Relaxed point defects in Li4Sc2O5 (R3m)

Each is one defect in a periodic cell, named by the atoms that it adds and removes. Nearby atoms may have rearranged, and its site needn't be the most stable one. Unless it was free, the lattice is the bulk crystal's, which may come from another functional.

One O vacancy (Li36O44Sc18, charge +2), relaxed in r2SCAN:
98
Lattice="-4.7254 -8.1847 0 4.7254 -8.1847 0 1.5751 -4.547 13.0677" pbc="T T T"
Li -1.571 -8.116 0.047
Li 1.574 -8.116 0.047
Li -3.08 -5.495 0.048
Li 3.083 -5.49 0.049
Li -1.518 -2.768 0.048
Li 1.516 -2.768 0.048
Li 0.001 -5.458 0.077
Li 0 -10.911 0.235
O 0.002 -12.722 0.862
O -1.567 -10.006 0.866
O 1.568 -10.006 0.865
O -3.141 -7.27 0.945
O 3.143 -7.27 0.944
O 0 -1.826 0.944
O 0 -7.26 0.954
O -1.561 -4.554 0.954
O 1.562 -4.554 0.954
Sc 0.001 -14.559 2.201
Sc -1.592 -11.83 2.226
Sc 1.592 -11.83 2.227
Sc -3.158 -9.088 2.203
Sc 0.001 -9.074 2.228
Sc 3.159 -9.087 2.201
Sc -1.573 -6.364 2.259
Sc 1.574 -6.364 2.256
Sc 0.001 -3.637 2.256
O -0.001 -16.369 3.138
O -1.562 -13.634 3.149
O 1.562 -13.634 3.148
O -3.138 -10.905 3.15
O -0.001 -10.914 3.114
O 3.139 -10.904 3.146
O 1.577 -8.198 3.148
O -1.576 -8.199 3.15
O 0.001 -5.456 3.181
Li -0.009 -10.92 5.048
Li 0.004 -16.368 5.063
Li -1.57 -13.64 5.074
Li 1.567 -13.646 5.071
Li -3.146 -10.913 5.074
Li 3.155 -10.914 5.063
Li -1.582 -8.191 5.072
Li 1.578 -8.183 5.063
Li 0.003 -5.456 5.09
O 0.002 -12.73 6.048
O -1.571 -10.005 6.048
O 1.574 -10.006 6.037
O 4.723 -10.004 6.047
O 3.15 -7.28 6.047
O 1.575 -15.461 6.058
O 3.146 -12.731 6.05
O -0.001 -7.281 6.05
O 1.576 -4.548 6.05
Sc 1.576 -17.28 7.306
Sc 0 -14.551 7.307
Sc 3.15 -14.552 7.309
Sc -1.572 -11.821 7.302
Sc 1.575 -11.816 7.282
Sc 4.722 -11.821 7.303
Sc 0.006 -9.099 7.282
Sc 3.144 -9.098 7.283
Sc 1.575 -6.37 7.301
O -0.005 -16.375 8.272
O -1.575 -13.643 8.256
O 1.574 -13.636 8.273
O -3.15 -10.914 8.257
O 0.007 -10.911 8.28
O 3.142 -10.911 8.28
O -1.57 -8.192 8.273
O 1.574 -8.195 8.279
O 0 -5.458 8.255
Li 1.579 -19.119 10.105
Li -0.382 -16.596 10.052
Li -1.611 -13.629 10.101
Li 4.761 -13.619 10.101
Li 1.574 -13.193 10.052
Li -1.19 -8.413 10.052
Li 0.062 -10.88 10.183
Li 3.092 -10.881 10.183
Li 1.576 -8.256 10.182
O 0.049 -12.729 11.214
O 3.106 -12.726 11.212
O -1.548 -9.971 11.213
O 1.576 -10.005 11.247
O 4.703 -9.966 11.214
O -0.02 -7.321 11.215
O 3.169 -7.319 11.213
O 1.576 -4.552 11.165
Li -1.562 -11.818 11.524
Li 4.718 -11.813 11.528
Li 1.574 -6.382 11.531
Li 1.578 -17.563 11.746
Li -0.247 -14.408 11.724
Li 3.398 -14.407 11.718
Li 1.577 -11.78 11.72
Li 0.038 -9.116 11.718
Li 3.115 -9.115 11.718
Li 1.578 -4.548 13.047

One O vacancy (Li36O44Sc18, charge +1, atomic moments summing to 0.4 μB), relaxed in r2SCAN:
98
Lattice="-4.7254 -8.1847 0 4.7254 -8.1847 0 1.5751 -4.547 13.0677" pbc="T T T"
Li -1.544 -13.642 0.014
Li 1.546 -13.641 0.015
Li -3.132 -10.882 0.013
Li 3.132 -10.882 0.012
Li -1.589 -8.216 0.013
Li 1.59 -8.217 0.012
Li 0 -0.005 0
Li 0 -5.457 0.055
Li 0.001 -10.91 0.166
O -3.152 -7.276 0.947
O -0.001 -7.278 0.937
O 3.153 -7.275 0.946
O -1.578 -4.544 0.936
O 1.579 -4.544 0.936
O 0.001 -1.815 0.948
O 0 -12.723 0.957
O -1.569 -10.005 0.962
O 1.569 -10.005 0.961
Sc 0 -14.553 2.225
Sc -1.583 -11.825 2.24
Sc 1.583 -11.825 2.241
Sc -3.154 -9.09 2.228
Sc 0 -9.084 2.242
Sc 3.154 -9.089 2.226
Sc -1.577 -6.365 2.215
Sc 1.577 -6.365 2.212
Sc 0.001 -3.633 2.212
O 0 -16.367 3.171
O -1.579 -13.646 3.166
O 1.578 -13.646 3.167
O -3.157 -10.913 3.168
O -0.001 -10.913 3.166
O 3.158 -10.913 3.164
O -1.579 -8.178 3.169
O 1.578 -8.177 3.165
O 0.001 -5.456 3.151
Li 0.006 -16.368 5.076
Li 1.576 -13.653 5.075
Li -1.581 -13.645 5.078
Li -3.154 -10.921 5.079
Li -0.013 -10.923 5.067
Li 3.168 -10.923 5.066
Li -1.583 -8.182 5.076
Li 1.578 -8.168 5.066
Li 0.006 -5.455 5.069
O 1.575 -10.006 6.047
O 1.575 -15.462 6.074
O -0.002 -12.732 6.064
O 3.152 -12.733 6.064
O -1.574 -10.009 6.064
O 4.725 -10.008 6.066
O 0.002 -7.277 6.064
O 3.149 -7.277 6.065
O 1.576 -4.549 6.071
Sc 1.577 -17.282 7.321
Sc 3.153 -14.55 7.32
Sc -0.001 -14.55 7.321
Sc -1.573 -11.822 7.326
Sc 1.576 -11.815 7.293
Sc 4.724 -11.823 7.327
Sc 0.007 -9.099 7.293
Sc 3.142 -9.101 7.295
Sc 1.575 -6.369 7.327
O -0.009 -16.377 8.271
O -1.574 -13.643 8.278
O 1.575 -13.633 8.271
O -3.15 -10.914 8.278
O 0.009 -10.91 8.284
O 3.141 -10.911 8.285
O -1.565 -8.192 8.271
O 1.574 -8.198 8.284
O -0.001 -5.459 8.278
Li -0.348 -16.576 10.07
Li 1.576 -13.233 10.069
Li -1.225 -8.393 10.069
Li 1.576 -19.138 10.156
Li -1.609 -13.616 10.155
Li 4.763 -13.618 10.155
Li 0.044 -10.889 10.204
Li 3.109 -10.888 10.205
Li 1.576 -8.241 10.201
O 0.028 -12.729 11.187
O 3.124 -12.729 11.187
O -1.557 -9.984 11.189
O 1.576 -10.003 11.246
O 4.71 -9.983 11.189
O -0.011 -7.301 11.187
O 3.164 -7.301 11.188
O 1.576 -4.55 11.186
Li 1.576 -17.319 11.494
Li -0.031 -14.533 11.478
Li 3.183 -14.533 11.474
Li 1.577 -6.382 11.547
Li -1.564 -11.816 11.56
Li 4.716 -11.815 11.558
Li 1.577 -11.795 11.72
Li 0.023 -9.105 11.721
Li 3.13 -9.105 11.723

One Li vacancy (Li35O45Sc18, charge -1), relaxed in r2SCAN:
98
Lattice="-4.7254 -8.1847 0 4.7254 -8.1847 0 1.5751 -4.547 13.0677" pbc="T T T"
Li -1.533 -8.129 -0.001
Li 0 -5.456 0.012
Li -3.082 -5.447 -0.001
Li 3.082 -5.449 -0.001
Li -1.547 -2.79 -0.001
Li 1.548 -2.79 0
O 0 -12.718 0.935
O -1.565 -10.006 0.936
O 1.566 -10.006 0.936
O 0.001 -7.267 0.993
O -3.057 -7.22 0.973
O 3.058 -7.22 0.975
O -1.569 -4.547 0.993
O 1.57 -4.548 0.993
O 0 -1.923 0.975
Sc 0.001 -14.568 2.105
Sc -3.169 -9.079 2.105
Sc 3.168 -9.08 2.104
Sc -1.577 -11.82 2.226
Sc 1.578 -11.821 2.224
Sc 0 -9.088 2.226
Sc -1.581 -6.365 2.257
Sc 1.58 -6.366 2.259
Sc -0.001 -3.629 2.258
O -0.002 -16.367 3.1
O -1.546 -13.637 3.167
O 1.545 -13.636 3.167
O -3.135 -10.886 3.168
O 0.002 -10.911 3.175
O 3.132 -10.886 3.17
O -1.588 -8.209 3.167
O 1.587 -8.21 3.17
O -0.002 -5.454 3.218
Li -0.013 -16.376 5.021
Li -1.558 -13.643 5.057
Li 1.555 -13.632 5.06
Li -3.143 -10.898 5.058
Li 0.004 -10.911 5.075
Li 3.135 -10.895 5.067
Li -1.577 -8.207 5.06
Li 1.584 -8.207 5.066
Li -0.001 -5.458 5.091
O 1.57 -15.463 6.058
O 0.003 -12.727 6.07
O 3.139 -12.728 6.067
O -1.57 -10.003 6.07
O 1.572 -10.005 6.089
O 4.717 -9.998 6.063
O -0.002 -7.287 6.068
O 3.15 -7.284 6.063
O 1.576 -4.546 6.059
Sc 1.572 -17.275 7.316
Sc 0 -14.553 7.316
Sc 3.145 -14.552 7.315
Sc -1.579 -11.822 7.327
Sc 1.574 -11.82 7.35
Sc 4.724 -11.821 7.319
Sc -0.001 -9.093 7.35
Sc 3.149 -9.093 7.345
Sc 1.574 -6.365 7.319
O -0.011 -5.463 8.25
O 0.003 -16.368 8.279
O -1.567 -13.649 8.251
O 1.571 -13.648 8.279
O -3.154 -10.902 8.251
O -0.01 -10.919 8.289
O 3.158 -10.916 8.287
O -1.584 -8.184 8.279
O 1.575 -8.177 8.287
Li 1.576 -19.146 10.176
Li 0.027 -16.355 10.209
Li 3.122 -16.355 10.209
Li 1.575 -13.672 10.209
Li -1.617 -13.617 10.175
Li 4.768 -13.617 10.175
Li -0.117 -10.98 10.24
Li 3.269 -10.979 10.239
Li 1.577 -8.047 10.238
O 1.576 -4.547 10.943
O 1.575 -15.461 11.192
O -0.016 -12.728 11.213
O 3.167 -12.728 11.212
O -1.579 -10.02 11.213
O 1.576 -10.004 11.209
O 4.73 -10.02 11.213
O 0.013 -7.264 11.213
O 3.139 -7.263 11.214
Li 1.577 -11.808 11.486
Li 0.013 -9.098 11.487
Li 3.14 -9.098 11.489
Li 1.576 -17.305 11.596
Li -0.024 -14.535 11.594
Li 3.176 -14.535 11.594
Li -1.718 -11.903 11.724
Li 4.871 -11.903 11.725
Li 1.576 -6.197 11.726
Li 1.576 -15.459 13.061
Li 3.11 -12.676 13.066

One Sc vacancy (Li36O45Sc17, charge -3), relaxed in r2SCAN:
98
Lattice="-4.7254 -8.1847 0 4.7254 -8.1847 0 1.5751 -4.547 13.0677" pbc="T T T"
Li -4.679 -8.157 0.036
Li 1.532 -8.158 0.036
Li -1.574 -2.774 0.036
Li -1.574 -13.472 0.109
Li -3 -10.996 0.113
Li -0.156 -11.001 0.116
O 0.156 -12.816 0.799
O -1.574 -9.823 0.798
O 1.421 -4.632 0.799
O 1.568 -10.003 0.863
O -3.117 -7.253 0.883
O -0.03 -7.253 0.883
O 3.151 -7.259 0.864
O -1.574 -4.577 0.883
O 0.01 -1.819 0.862
Sc -0.038 -14.469 2.172
Sc 1.491 -11.824 2.17
Sc -3.104 -9.163 2.172
Sc -0.045 -9.162 2.171
Sc 3.152 -9.09 2.181
Sc -1.575 -6.363 2.165
Sc 1.615 -6.284 2.172
Sc 0.086 -3.639 2.17
O 0.007 -16.361 3.091
O 3.151 -10.913 3.093
O 1.571 -8.177 3.09
O -1.574 -13.852 3.221
O 1.585 -13.642 3.166
O -3.339 -10.801 3.222
O 0.19 -10.801 3.219
O -1.575 -8.173 3.165
O -0.008 -5.457 3.164
Li 0.009 -16.369 4.974
Li -1.569 -13.61 5.007
Li 1.562 -13.639 5.024
Li -3.111 -10.936 5.004
Li -0.034 -10.936 5.003
Li 3.154 -10.918 4.973
Li -1.578 -8.201 5.023
Li 1.572 -8.184 4.971
Li 0.013 -5.452 5.022
O 1.574 -15.465 6.08
O -0.001 -12.737 6.094
O 3.152 -12.735 6.077
O -1.576 -10.008 6.093
O 1.584 -10.001 6.097
O 4.72 -10.001 6.101
O 0.001 -7.278 6.076
O 3.153 -7.285 6.101
O 1.578 -4.55 6.092
Sc 1.572 -17.279 7.331
Sc 0 -14.556 7.332
Sc 3.155 -14.55 7.327
Sc -1.577 -11.824 7.34
Sc 1.58 -11.82 7.323
Sc 4.726 -11.823 7.326
Sc 0.005 -9.093 7.324
Sc 3.152 -9.095 7.33
Sc 1.574 -6.367 7.327
O 0.004 -16.37 8.298
O -1.577 -13.648 8.288
O 1.581 -13.646 8.28
O -3.155 -10.915 8.288
O 0.003 -10.914 8.271
O 3.154 -10.921 8.288
O -1.574 -8.182 8.28
O 1.573 -8.181 8.288
O -0.002 -5.459 8.286
Li 1.546 -19.083 10.244
Li 3.128 -16.35 10.24
Li -1.577 -13.674 10.244
Li 1.581 -13.672 10.24
Li 0.004 -10.911 10.202
Li 3.18 -10.9 10.242
Li 1.601 -8.165 10.242
Li 0.002 -16.369 10.296
Li 4.724 -13.642 10.285
O 0.001 -12.716 11.134
O -1.56 -10.01 11.136
O 1.563 -10.011 11.137
O 1.561 -15.468 11.224
O 3.154 -12.734 11.208
O 4.727 -9.987 11.224
O 0.001 -7.271 11.209
O 3.166 -7.284 11.225
O 1.574 -4.548 11.208
Li -1.573 -11.819 11.578
Li 1.577 -11.82 11.58
Li 0.002 -9.091 11.582
Li 1.617 -17.297 11.699
Li 3.123 -14.564 11.736
Li 0.003 -14.503 11.699
Li 4.727 -11.791 11.731
Li 3.113 -9.113 11.7
Li 1.603 -6.378 11.732
Li 0.001 -12.666 13.06
Li -1.518 -10.034 13.062
Li 1.52 -10.034 13.062

One interstitial O atom (Li36O46Sc18, charge -2), loosely relaxed in r2SCAN:
100
Lattice="-4.7254 -8.1847 0 4.7254 -8.1847 0 1.5751 -4.547 13.0677" pbc="T T T"
Li -1.575 -8.066 0.047
Li -3.044 -5.516 0.049
Li -0.126 -5.528 0.059
O -0.013 -12.718 0.866
O -1.572 -10.018 0.866
O 1.59 -9.993 0.886
O -3.213 -7.309 0.923
O 0.063 -7.311 0.928
O 3.154 -7.292 0.891
O -1.577 -4.473 0.93
O 1.596 -4.533 0.862
O -0.015 -1.807 0.893
Sc -0.002 -14.557 2.131
Sc 1.581 -11.811 2.127
Sc -3.159 -9.088 2.13
Sc 0.01 -9.091 2.125
Sc 1.583 -6.372 2.127
Sc -0.003 -3.624 2.126
Sc -1.574 -11.82 2.198
Sc 3.151 -9.09 2.212
Sc -1.572 -6.361 2.892
O -0.002 -16.368 3.146
O -1.573 -13.647 3.111
O 1.388 -13.53 3.112
O -3.154 -10.906 3.111
O 0.006 -10.908 3.112
O 3.151 -10.907 3.143
O -1.572 -8.397 3.113
O 1.577 -8.184 3.145
O 0.193 -5.344 3.109
O -1.572 -6.361 4.754
Li 1.527 -13.615 4.998
Li -1.554 -8.236 4.999
Li 0.045 -5.417 4.995
Li -0.031 -16.389 5.102
Li -1.575 -13.65 5.067
Li -3.158 -10.906 5.064
Li 0.011 -10.908 5.066
Li 3.148 -10.875 5.101
Li 1.605 -8.206 5.103
O -0.013 -12.724 6.073
O -1.573 -10.017 6.072
O 1.582 -10.001 6.095
O 4.717 -9.999 6.094
O 3.149 -7.285 6.094
O 1.587 -4.539 6.068
O 1.372 -15.574 6.168
O 3.149 -12.497 6.168
O 0.2 -7.397 6.172
Sc 3.149 -14.549 6.979
Sc -1.577 -11.82 7.325
Sc 1.562 -17.264 7.364
Sc 0.003 -14.569 7.366
Sc 1.592 -11.815 7.367
Sc 4.709 -11.816 7.364
Sc 0.011 -9.084 7.371
Sc 3.151 -9.092 7.37
Sc 1.574 -6.383 7.362
O 1.621 -13.668 8.21
O -1.576 -8.13 8.212
O -0.048 -5.486 8.202
O -1.574 -13.627 8.312
O -3.14 -10.918 8.311
O -0.013 -10.922 8.321
O -0.026 -16.385 8.364
O 3.151 -10.882 8.364
O 1.601 -8.2 8.363
Li 3.135 -16.322 10.122
Li 1.61 -13.675 10.121
Li 4.68 -13.667 10.111
Li 1.583 -19.084 10.194
Li -0.023 -16.385 10.248
Li -1.56 -13.64 10.194
Li -0.007 -10.92 10.217
Li 3.148 -10.866 10.229
Li 1.616 -8.21 10.229
O 1.578 -15.46 11.176
O -0.003 -12.719 11.209
O 3.155 -12.741 11.164
O -1.564 -10.015 11.21
O 1.562 -10.012 11.241
O 4.726 -10.003 11.206
O -0.005 -7.268 11.163
O 3.152 -7.277 11.205
O 1.57 -4.551 11.162
Li 4.728 -11.831 11.528
Li 1.567 -6.358 11.527
Li 1.609 -17.284 11.609
Li 0.012 -14.518 11.605
Li 3.149 -14.55 11.564
Li -1.592 -11.83 11.569
Li 1.588 -11.843 11.555
Li -0.014 -9.072 11.551
Li 3.129 -9.105 11.684
Li 0.017 -18.182 13.046
Li 1.557 -15.47 13.033
Li -1.561 -15.446 13.045
Li 3.169 -12.733 13.037
Li 6.283 -12.742 13.037
Li 0.006 -7.261 13.036

One interstitial Li atom (Li37O45Sc18, charge +1), relaxed in r2SCAN:
100
Lattice="-4.7254 -8.1847 0 4.7254 -8.1847 0 1.5751 -4.547 13.0677" pbc="T T T"
Li -1.529 -13.649 -0.001
Li 1.53 -13.65 0
Li -3.135 -10.869 -0.001
Li 3.138 -10.866 -0.001
Li -1.605 -8.217 0.001
Li 1.609 -8.219 -0.001
Li 0.004 -5.454 0.054
O 0 -12.725 0.95
O -1.571 -10.003 0.949
O 1.575 -10.002 0.949
O 0.003 -7.274 0.931
O -1.575 -4.541 0.931
O 1.579 -4.542 0.931
O -3.156 -7.276 0.953
O 3.157 -7.275 0.954
O 0.001 -1.81 0.954
Sc 0.001 -14.551 2.221
Sc -1.572 -11.816 2.201
Sc 1.576 -11.816 2.202
Sc -3.152 -9.089 2.221
Sc 0.003 -9.093 2.202
Sc 3.153 -9.09 2.221
Sc -1.577 -6.363 2.203
Sc 1.58 -6.366 2.203
Sc -0.001 -3.629 2.204
O -0.001 -16.368 3.172
O -1.579 -13.637 3.161
O 1.578 -13.636 3.156
O -3.151 -10.915 3.161
O 0.002 -10.91 3.163
O 3.151 -10.912 3.164
O -1.571 -8.181 3.156
O 1.574 -8.181 3.164
O 0.002 -5.453 3.15
Li -1.608 -13.622 5.049
Li 1.577 -13.62 5.041
Li -3.149 -10.957 5.049
Li -1.554 -8.196 5.041
Li 0.034 -5.44 5.043
Li -0.019 -16.383 5.051
Li 0.012 -10.908 5.069
Li 3.14 -10.91 5.071
Li 1.574 -8.199 5.07
O 1.575 -15.464 6.032
O 0.012 -12.724 6.078
O 3.139 -12.724 6.075
O -1.561 -10.003 6.076
O 1.576 -10.006 6.116
O 4.712 -10.003 6.08
O 0.004 -7.292 6.076
O 3.148 -7.292 6.077
O 1.577 -4.55 6.067
Sc 1.578 -17.309 7.233
Sc -0.023 -14.536 7.232
Sc 3.178 -14.537 7.23
Sc -1.572 -11.822 7.342
Sc 4.723 -11.827 7.341
Sc 1.576 -6.369 7.343
Sc 1.578 -11.824 7.356
Sc 0 -9.094 7.355
Sc 3.15 -9.093 7.359
O 0.073 -16.33 8.311
O 1.578 -13.724 8.31
O -1.561 -13.649 8.264
O -3.151 -10.904 8.262
O 0.006 -10.913 8.305
O 3.148 -10.912 8.305
O 1.574 -8.192 8.307
O -1.645 -8.147 8.31
O -0.01 -5.467 8.264
Li 1.579 -15.462 9.251
Li 1.577 -19.123 10.175
Li -0.253 -16.515 10.222
Li -1.596 -13.627 10.175
Li 4.751 -13.627 10.175
Li 1.575 -13.342 10.219
Li 0.036 -10.893 10.247
Li 3.118 -10.893 10.246
Li -1.311 -8.337 10.218
Li 1.577 -8.225 10.247
O 1.574 -15.461 11.076
O 0.017 -12.713 11.2
O 3.137 -12.714 11.199
O -1.55 -10.001 11.2
O 1.578 -10.003 11.249
O 4.705 -10 11.199
O 0.01 -7.298 11.199
O 3.144 -7.297 11.199
O 1.577 -4.548 11.175
Li 1.578 -17.271 11.459
Li 3.147 -14.552 11.454
Li 0.006 -14.55 11.461
Li -1.568 -11.818 11.557
Li 4.722 -11.817 11.555
Li 1.577 -6.371 11.554
Li 1.578 -11.786 11.729
Li 0.032 -9.109 11.731
Li 3.124 -9.108 11.726
Li 1.576 -15.459 13.011
Li 1.576 -4.547 13.062

One interstitial Sc atom (Li36O45Sc19, charge +3), loosely relaxed in r2SCAN:
100
Lattice="-4.7254 -8.1847 0 4.7254 -8.1847 0 1.5751 -4.547 13.0677" pbc="T T T"
Li 4.659 -8.17 0.044
Li -3.149 -10.804 0.115
Li -1.518 -8.151 0.088
Li 3.132 -5.584 0.101
Li -0.15 -10.966 0.213
Li 1.478 -7.865 0.153
Li 0.051 -5.613 0.172
O -0.003 -12.741 0.941
O 1.501 -9.959 0.889
O -1.584 -9.987 0.981
O -3.138 -7.258 0.955
O 3.12 -7.271 1.017
O -1.526 -4.6 1.026
O 1.575 -4.55 0.998
O 0.024 -1.802 0.965
O -0.023 -7.257 1.09
Sc 0.012 -14.543 2.225
Sc 1.591 -11.831 2.191
Sc -3.164 -9.074 2.246
Sc 3.163 -9.097 2.19
Sc -0.017 -3.616 2.25
Sc -1.594 -11.824 2.286
Sc -0.022 -9.078 2.293
Sc -1.577 -6.353 2.322
Sc 1.571 -6.35 2.38
O -0.018 -16.363 3.185
O -1.548 -13.631 3.217
O 1.549 -13.611 3.201
O -3.159 -10.897 3.198
O 0.021 -10.923 3.174
O 3.119 -10.897 3.171
O -1.599 -8.189 3.229
O 1.589 -8.214 3.206
O -0.009 -5.422 3.247
Li -0.057 -16.324 5.099
Li -1.547 -13.601 5.075
Li 1.463 -13.571 5.091
Li -0.005 -10.907 5.058
Li 3.057 -10.856 5.073
Li -3.239 -10.844 5.079
Li -1.673 -8.157 5.1
Li 1.541 -8.219 5.067
Li -0.097 -5.369 5.088
O -0.076 -12.695 6.141
O 3.066 -12.671 6.14
O 1.514 -9.952 6.138
O -1.676 -9.94 6.144
O -0.077 -7.236 6.081
O 3.104 -7.237 6.138
O 1.502 -4.488 6.084
O 1.491 -15.428 6.181
O 4.663 -9.945 6.185
Sc 1.521 -6.323 7.185
Sc 3.046 -14.477 7.306
Sc -1.654 -11.769 7.273
Sc 4.613 -11.756 7.344
Sc -0.068 -9.064 7.296
Sc 1.493 -17.237 7.416
Sc -0.084 -14.502 7.428
Sc 1.494 -11.762 7.406
Sc 3.078 -9.036 7.4
O 1.498 -13.591 8.347
O -0.102 -10.851 8.331
O -0.017 -5.446 8.309
O -0.069 -16.325 8.407
O -1.727 -13.551 8.385
O -3.226 -10.957 8.403
O 3.069 -10.847 8.368
O -1.573 -8.09 8.39
O 1.446 -8.084 8.364
Li -0.015 -7.082 9.282
Li 1.373 -4.667 9.378
Li -0.608 -11.426 9.998
Li 2.745 -16.63 10.174
Li 1.496 -13.561 10.214
Li 1.944 -8.213 10.245
Li 1.53 -18.934 10.339
Li -0.038 -16.422 10.326
Li -1.403 -13.792 10.307
Li 3.149 -10.639 10.263
Li 0.034 -9.392 10.699
O 0.089 -7.435 11.063
O -0.031 -12.761 11.229
O -1.625 -10.06 11.17
O 1.591 -4.528 11.199
O 4.727 -10 11.28
O 3.21 -7.265 11.314
O 1.696 -15.471 11.374
O 3.008 -12.752 11.381
Li 4.669 -11.909 11.387
Li 1.444 -11.671 11.448
O 1.662 -9.836 11.413
Li 1.578 -6.309 11.553
Li 0.049 -14.541 11.782
Li -1.62 -11.858 11.813
Li 1.569 -17.361 11.922
Sc 3.367 -14.585 11.898
Li 3.252 -9.05 11.93
Li 0.784 -8.351 12.498
Li -1.343 -9.989 13.044

O in place of one Li atom (Li35O46Sc18, charge +1), loosely relaxed in r2SCAN:
99
Lattice="-4.7254 -8.1847 0 4.7254 -8.1847 0 1.5751 -4.547 13.0677" pbc="T T T"
Li 1.591 -8.135 0.023
Li -0.012 -5.47 0.028
Li 3.13 -5.479 0.039
Li 1.534 -2.752 0.043
Li -1.531 -2.714 0.03
Li 0.009 -10.903 0.064
Li -4.619 -8.15 0.115
O -0.018 -12.747 0.932
O -1.597 -10.007 0.935
O 1.581 -9.998 0.908
O -0.012 -7.269 0.942
O 3.172 -7.277 0.941
O -1.563 -4.56 0.936
O 1.567 -4.556 0.952
O 0.013 -1.805 0.95
O -3.156 -7.29 1.065
Sc -1.577 -11.826 2.22
Sc 1.578 -11.842 2.171
Sc -0.007 -9.089 2.189
Sc 3.149 -9.095 2.22
Sc -1.58 -6.368 2.247
Sc 1.568 -6.365 2.231
Sc -0.004 -3.646 2.233
Sc 0.003 -14.546 2.262
Sc -3.147 -9.098 2.277
O 0.008 -10.915 3.129
O 3.137 -10.918 3.143
O 1.569 -8.192 3.148
O -0.018 -16.378 3.189
O -1.586 -13.64 3.174
O 1.574 -13.622 3.177
O -3.151 -10.93 3.178
O -1.555 -8.197 3.184
O 0.004 -5.458 3.178
Li -0.014 -16.374 5.082
Li -1.583 -13.636 5.078
Li 1.569 -13.609 5.072
Li -3.15 -10.922 5.081
Li 0.012 -10.909 5.056
Li 3.138 -10.915 5.064
Li -1.555 -8.2 5.076
Li 1.57 -8.189 5.067
Li 0.015 -5.445 5.076
O 1.572 -15.458 6.051
O 0 -12.727 6.07
O 3.148 -12.722 6.062
O -1.573 -10.002 6.069
O 1.572 -10.002 6.075
O 4.725 -10.001 6.069
O 0.005 -7.275 6.06
O 3.15 -7.273 6.068
O 1.577 -4.543 6.073
Sc 1.578 -17.27 7.308
Sc 0.005 -14.548 7.305
Sc 3.148 -14.546 7.269
Sc -1.574 -11.818 7.319
Sc 1.572 -11.816 7.334
Sc 4.725 -11.814 7.321
Sc -0.002 -9.091 7.329
Sc 3.151 -9.091 7.321
Sc 1.577 -6.364 7.321
O 0.006 -16.363 8.279
O 1.584 -13.65 8.275
O -1.567 -13.643 8.278
O -3.149 -10.901 8.281
O -0.008 -10.911 8.298
O 3.152 -10.909 8.283
O -1.58 -8.163 8.273
O 1.576 -8.182 8.281
O -0.01 -5.458 8.268
Li 1.655 -18.852 10.126
Li 4.429 -13.809 10.072
Li -1.361 -13.728 10.119
Li 1.643 -13.747 10.15
Li 0.001 -16.379 10.174
Li 3.117 -16.25 10.158
Li -0.11 -10.879 10.188
Li 3.152 -10.904 10.162
Li 1.588 -8.219 10.164
O 1.598 -15.43 11.24
O 0.096 -12.895 11.195
O 3.199 -12.745 11.194
O 1.538 -10.016 11.214
O 4.753 -10.006 11.212
O -1.624 -9.796 11.154
O 3.159 -7.285 11.208
O 0.006 -7.203 11.204
O -2.929 -12.659 11.278
O -1.669 -11.922 11.253
Li 4.747 -11.793 11.542
Li 1.613 -6.388 11.532
Li 1.605 -11.823 11.56
Li 3.145 -9.111 11.591
Li 0.018 -9.026 11.617
Li 1.521 -17.213 11.72
Li 0 -14.656 11.726
Li 3.152 -14.536 11.758
Li -0.162 -12.669 13.032
Li -1.576 -10.269 12.952
